Relaxed structures: Cmce KO(010) on Fm-3m NaBr(100)

2 cells of KO(010) on 5 of NaBr(100), with [10-1] along [01-3]; the film is strained by +2.5% and −1.2% in the plane and −0.8% along its normal. The learned potential PET-MAD placed the film on the substrate, for up to three pairs of terminations. DFT then relaxed up to 6 Å on each side of the interface, with the rest of the substrate held and the rest of the film rigid, and the same atoms of each slab alone.

The interface (35 Br, 48 K, 35 Na and 48 O atoms), relaxed in r2SCAN+rVV10:
166
Lattice="4.165 8.3299 0 -8.3299 4.165 0 0 0 53.76" pbc="T T F"
Br -2.081 2.077 7.126
Br -6.246 6.242 7.126
Br -2.081 6.242 7.126
Br 2.084 6.242 7.126
Br -2.081 10.407 7.126
Na -4.162 4.162 7.255
Na 0.003 4.162 7.255
Na -4.162 8.327 7.255
Na 0.003 8.327 7.255
Na -4.162 12.492 7.255
Na -2.074 2.085 10.117
Na -6.239 6.25 10.117
Na -2.074 6.25 10.117
Na 2.091 6.25 10.117
Na -2.074 10.415 10.117
Br -4.165 4.162 10.154
Br 0 4.162 10.154
Br -4.165 8.327 10.154
Br 0 8.327 10.154
Br -4.165 12.492 10.154
Na 0 0 13.087
Br -2.083 2.083 13.087
Na -4.165 4.165 13.087
Na 0 4.165 13.087
Br -6.247 6.247 13.087
Br -2.083 6.247 13.087
Br 2.083 6.247 13.087
Na -4.165 8.33 13.087
Na 0 8.33 13.087
Br -2.083 10.412 13.087
Br 0 0 16.032
Na -2.083 2.083 16.032
Br -4.165 4.165 16.032
Br 0 4.165 16.032
Na -6.247 6.247 16.032
Na -2.083 6.247 16.032
Na 2.083 6.247 16.032
Br -4.165 8.33 16.032
Br 0 8.33 16.032
Na -2.083 10.412 16.032
Na 0 0 18.977
Br -2.083 2.083 18.977
Na -4.165 4.165 18.977
Na 0 4.165 18.977
Br -6.247 6.247 18.977
Br -2.083 6.247 18.977
Br 2.083 6.247 18.977
Na -4.165 8.33 18.977
Na 0 8.33 18.977
Br -2.083 10.412 18.977
Br -4.165 4.189 21.84
Na -2.061 2.13 21.939
Na -6.286 6.266 21.942
Br 4.121 8.319 21.898
Na -2.105 10.412 21.933
Br 0.007 4.152 21.967
Na -2.003 6.234 21.965
Na 2.064 6.181 21.978
Br -4.135 8.284 21.995
Br 0.03 8.354 21.971
Na -4.132 4.214 24.592
Na 4.01 8.386 24.72
Br -6.228 6.112 24.946
Na -4.077 8.181 24.942
Na -0.005 8.479 24.859
Br -2.148 10.513 24.888
Br -2.139 2.18 25.012
Br 2.11 6.162 25.016
Br -1.918 6.223 25.052
Na 0.183 3.907 25.695
K -5.915 4.154 27.829
K -2.495 4.389 27.796
K 0.274 6.553 27.849
O 0.104 3.897 27.94
K -4.573 10.539 27.917
O -4.308 6.209 28.095
O 2.064 8.39 28.125
O -2.057 9.92 28.195
O -0.357 4.445 29.259
O -4.23 5.463 29.401
O 2.047 7.625 29.422
O -2.455 10.575 29.488
K -6.305 7.171 29.609
K -1.011 1.814 29.654
K -3.131 7.985 29.698
K -0.044 9.289 29.719
K -5.288 3.909 31.1
K -2.152 4.989 31.074
K 0.971 6.001 31.071
K -4.267 11.259 31.124
O -3.011 2.503 31.493
O -7.488 5.409 31.493
O -1.232 7.478 31.487
O -5.137 8.736 31.488
O -3.329 3.308 32.724
O -7.181 4.593 32.724
O -0.934 6.676 32.724
O -5.411 9.555 32.724
K -1.089 1.867 33.193
K -6.295 7.074 33.186
K -3.172 8.114 33.193
K -0.048 9.156 33.186
K -5.256 3.95 34.442
K -2.131 4.989 34.436
K 0.991 6.032 34.442
K -4.213 11.236 34.436
O 0.11 3.553 34.904
O -4.372 6.431 34.904
O 1.876 8.513 34.904
O -1.972 9.8 34.904
O -0.205 4.349 36.151
O -4.058 5.634 36.151
O 2.19 7.717 36.151
O -2.288 10.596 36.151
K -1.089 1.868 36.613
K -6.295 7.073 36.62
K -3.172 8.115 36.613
K -0.048 9.155 36.62
K -5.254 3.948 37.862
K -2.132 4.991 37.869
K 0.993 6.03 37.862
K -4.215 11.238 37.869
O -3.014 2.511 38.331
O -7.495 5.389 38.331
O -1.248 7.472 38.331
O -5.096 8.759 38.331
O -3.329 3.308 39.578
O -7.181 4.593 39.577
O -0.934 6.676 39.577
O -5.411 9.555 39.578
K -1.089 1.867 40.047
K -6.295 7.074 40.039
K -3.172 8.114 40.047
K -0.048 9.156 40.039
K -5.256 3.95 41.296
K -2.131 4.989 41.289
K 0.991 6.032 41.296
K -4.213 11.236 41.289
O 0.11 3.553 41.758
O -4.372 6.431 41.758
O 1.876 8.513 41.758
O -1.972 9.8 41.758
O -0.196 4.362 42.996
O -4.084 5.619 42.998
O 2.164 7.701 42.998
O -2.278 10.61 42.996
K -1.143 1.886 43.357
K -6.324 7.04 43.373
K -3.225 8.133 43.357
K -0.076 9.122 43.373
K -5.245 4.105 44.797
K -2.034 4.886 44.791
K 1.002 6.188 44.797
K -4.117 11.133 44.791
O 0.639 1.276 45.064
O -3.187 2.353 45.067
O -1.444 7.524 45.064
O -5.269 8.601 45.067
O -3.148 3.098 46.383
O -7.213 4.877 46.381
O -0.966 6.959 46.381
O -5.23 9.345 46.383
K -1.459 1.102 46.596
K 1.269 3.32 46.596
K -3.542 7.35 46.596
K -0.813 9.567 46.596

The strained slab of Cmce KO(010) alone (48 K and 48 O atoms), relaxed in r2SCAN+rVV10:
96
Lattice="4.165 8.3299 0 -8.3299 4.165 0 0 0 32" pbc="T T F"
K -5.973 4.312 6.629
K -2.479 4.256 6.623
K 0.279 6.397 6.627
K -4.56 10.497 6.626
O -4.205 6.209 6.85
O 0.071 3.799 6.852
O 2.05 8.29 6.851
O -2.01 10.043 6.853
O -0.396 4.391 8.156
O -4.216 5.454 8.155
O 2.034 7.536 8.155
O -2.477 10.634 8.157
K -1.011 1.761 8.435
K -6.291 7.185 8.432
K -3.092 8.005 8.434
K -0.041 9.267 8.432
K -5.279 3.895 9.856
K -2.176 4.994 9.871
K 0.968 5.979 9.856
K -4.256 11.24 9.871
O -3.029 2.482 10.245
O -7.476 5.391 10.245
O -1.228 7.474 10.245
O -5.112 8.729 10.245
O -3.322 3.295 11.481
O -7.174 4.581 11.48
O -0.927 6.663 11.48
O -5.404 9.543 11.481
K -1.082 1.855 11.95
K -6.288 7.062 11.942
K -3.164 8.102 11.95
K -0.041 9.144 11.942
K -5.249 3.937 13.199
K -2.123 4.977 13.192
K 0.999 6.02 13.199
K -4.206 11.224 13.192
O 0.118 3.54 13.66
O -4.364 6.418 13.661
O 1.883 8.501 13.661
O -1.965 9.788 13.66
O -0.198 4.337 14.908
O -4.051 5.622 14.907
O 2.197 7.705 14.907
O -2.28 10.584 14.908
K -1.082 1.855 15.369
K -6.288 7.061 15.377
K -3.164 8.103 15.369
K -0.041 9.143 15.377
K -5.247 3.935 16.619
K -2.125 4.979 16.626
K 1 6.018 16.619
K -4.208 11.226 16.626
O -3.006 2.499 17.087
O -7.488 5.377 17.087
O -1.241 7.459 17.087
O -5.089 8.746 17.087
O -3.322 3.295 18.334
O -7.174 4.581 18.334
O -0.927 6.663 18.334
O -5.404 9.543 18.334
K -1.082 1.855 18.803
K -6.288 7.062 18.796
K -3.164 8.102 18.803
K -0.041 9.144 18.796
K -2.123 4.977 20.046
K -4.206 11.224 20.046
K -5.249 3.937 20.052
K 0.999 6.02 20.052
O 0.118 3.54 20.514
O -4.364 6.418 20.514
O 1.883 8.501 20.514
O -1.965 9.788 20.514
O -0.189 4.35 21.753
O -4.076 5.607 21.754
O 2.171 7.689 21.754
O -2.271 10.598 21.753
K -1.136 1.873 22.113
K -6.317 7.027 22.129
K -3.218 8.121 22.113
K -0.069 9.11 22.129
K -2.027 4.874 23.548
K -4.109 11.121 23.548
K -5.238 4.093 23.554
K 1.009 6.175 23.554
O -3.179 2.341 23.824
O -7.684 5.429 23.821
O -1.436 7.511 23.821
O -5.262 8.588 23.824
O -3.141 3.086 25.14
O -7.206 4.864 25.137
O -0.959 6.947 25.137
O -5.223 9.333 25.14
K -1.452 1.09 25.352
K 1.277 3.308 25.352
K -3.535 7.338 25.352
K -0.806 9.555 25.352
